Relaxed surfaces of ErRhSn (P-62m)

Miller indices refer to the conventional cell with roughly a = 7.5 Å, c = 3.7 Å. A slab's termination, or an adsorbate's site, needn't be the most stable one. Unless it was free, the lattice is the bulk crystal's, which may come from another functional.

A (11-21) slab with OH added as an adsorbate (12 Er, 1 H, 1 O, 12 Rh and 12 Sn atoms), relaxed in RPBE with the first 18 atoms held:
38
Lattice="8.5328 0 0 -1.6973 8.3623 0 0 0 24.7305" pbc="T T F"
Rh 6.068 3.676 6.662
Rh 2.395 6.677 6.662
Er 4.509 1.145 6.834
Er 0.225 4.646 6.834
Sn 7.735 1.541 6.954
Sn -0.028 7.887 6.954
Sn 3.467 4.242 7.306
Er 5.433 6.647 7.338
Rh 1.775 2.172 7.786
Rh 5.979 0.356 9.09
Rh -0.841 5.93 9.09
Er 6.183 3.343 9.348
Er 2.047 6.725 9.348
Sn 3.467 1.494 9.801
Sn 0.774 3.694 9.801
Er 0.334 0.409 9.924
Rh 3.426 4.191 10.44
Sn 5.179 6.336 10.369
Rh 7.718 2.507 11.818
Rh 0.905 8.054 11.813
Er 5.493 0.491 12.088
Er -0.588 5.471 12.07
Sn 5.211 3.626 12.47
Sn 2.566 5.826 12.512
Er 2.084 2.572 12.604
Sn 0.055 0.14 13.033
Rh 5.238 6.295 13.214
Rh 4.319 1.808 14.461
Rh 0.921 4.708 14.495
Er 1.242 7.828 14.62
Er 7.237 2.731 14.803
Er 3.961 4.715 15.26
Sn 7.182 6.111 15.263
Sn 4.365 8.042 15.43
Rh 0.207 0.412 15.659
Sn 1.886 2.408 15.864
O 5.762 3.79 16.274
H 5.768 3.492 17.199

A (11-21) slab with OH added as an adsorbate (12 Er, 1 H, 1 O, 12 Rh and 12 Sn atoms), relaxed in RPBE with the first 18 atoms held:
38
Lattice="8.5328 0 0 -1.6973 8.3623 0 0 0 24.7305" pbc="T T F"
Sn 1.849 2.262 6.336
Rh 0.171 0.209 6.556
Sn 6.988 5.79 6.84
Sn 4.284 8 6.84
Er 3.83 4.685 7.033
Er 7.293 2.607 7.571
Er 1.104 7.666 7.571
Rh 4.309 1.838 7.708
Rh 0.944 4.589 7.708
Rh 5.138 6.286 9.09
Sn 0.057 0.069 9.161
Er 2.047 2.504 9.607
Sn 5.179 3.589 9.73
Sn 2.487 5.79 9.73
Er 5.457 0.458 10.182
Er -0.637 5.439 10.182
Rh 7.692 2.451 10.44
Rh 0.872 8.026 10.44
Rh 3.381 4.128 11.888
Sn 5.175 6.269 11.875
Er 0.287 0.434 12.295
Sn 3.466 1.444 12.39
Sn 0.716 3.732 12.383
Er 2.138 6.657 12.894
Er 6.127 3.334 12.951
Rh 5.995 0.323 13.14
Rh -0.802 6.029 13.17
Rh 1.761 2.262 14.347
Sn 3.456 4.242 14.953
Er 5.568 6.585 15.07
Sn 0.128 8.016 15.073
Sn 7.773 1.58 15.253
Er 4.608 1.177 15.381
Er 0.16 4.792 15.467
Rh 5.979 3.573 15.645
Rh 2.438 6.692 15.565
O 6.977 5.748 16.677
H 6.864 5.797 17.639

A (11-21) slab with OH added as an adsorbate (12 Er, 1 H, 1 O, 12 Rh and 12 Sn atoms), relaxed in RPBE with the first 18 atoms held:
38
Lattice="8.5328 0 0 -1.6973 8.3623 0 0 0 24.7305" pbc="T T F"
Rh 6.068 3.676 6.662
Rh 2.395 6.677 6.662
Er 4.509 1.145 6.834
Er 0.225 4.646 6.834
Sn 7.735 1.541 6.954
Sn -0.028 7.887 6.954
Sn 3.467 4.242 7.306
Er 5.433 6.647 7.338
Rh 1.775 2.172 7.786
Rh 5.979 0.356 9.09
Rh -0.841 5.93 9.09
Er 6.183 3.343 9.348
Er 2.047 6.725 9.348
Sn 3.467 1.494 9.801
Sn 0.774 3.694 9.801
Er 0.334 0.409 9.924
Rh 3.426 4.191 10.44
Sn 5.179 6.336 10.369
Rh 7.694 2.49 11.809
Rh 0.91 8.036 11.809
Er 5.449 0.482 12.075
Er -0.612 5.436 12.075
Sn 5.166 3.655 12.525
Sn 2.554 5.79 12.525
Er 2.071 2.534 12.57
Sn 0.053 0.065 12.926
Rh 5.174 6.33 13.344
Rh 4.232 1.776 14.48
Rh 0.899 4.501 14.48
Er 7.256 2.579 14.605
Er 1.085 7.624 14.605
Sn 7.099 5.727 15.385
Sn 4.201 8.096 15.385
Rh 0.047 0.058 15.518
Er 3.765 4.606 15.474
Sn 1.712 2.095 15.83
O 3.953 4.836 17.458
H 4.133 5.056 18.378

A (11-21) slab (12 Er, 12 Rh and 12 Sn atoms), relaxed in RPBE with the first 18 atoms held:
36
Lattice="8.5328 0 0 -1.6973 8.3623 0 0 0 24.7305" pbc="T T F"
Rh 6.068 3.676 6.662
Rh 2.395 6.677 6.662
Er 4.509 1.145 6.834
Er 0.225 4.646 6.834
Sn 7.735 1.541 6.954
Sn -0.028 7.887 6.954
Sn 3.467 4.242 7.306
Er 5.433 6.647 7.338
Rh 1.775 2.172 7.786
Rh 5.979 0.356 9.09
Rh -0.841 5.93 9.09
Er 6.183 3.343 9.348
Er 2.047 6.725 9.348
Sn 3.467 1.494 9.801
Sn 0.774 3.694 9.801
Er 0.334 0.409 9.924
Rh 3.426 4.191 10.44
Sn 5.179 6.336 10.369
Rh 7.715 2.48 11.824
Rh 0.896 8.054 11.824
Er 5.466 0.491 12.095
Er -0.606 5.454 12.095
Sn 5.203 3.634 12.489
Sn 2.526 5.822 12.489
Er 2.087 2.552 12.597
Sn 0.062 0.076 13.009
Rh 5.17 6.326 13.171
Rh 4.332 1.862 14.517
Rh 0.963 4.616 14.517
Er 7.313 2.627 14.655
Er 1.12 7.69 14.655
Er 3.854 4.717 15.197
Sn 7.023 5.81 15.42
Sn 4.296 8.039 15.421
Rh 0.188 0.23 15.628
Sn 1.867 2.284 15.872
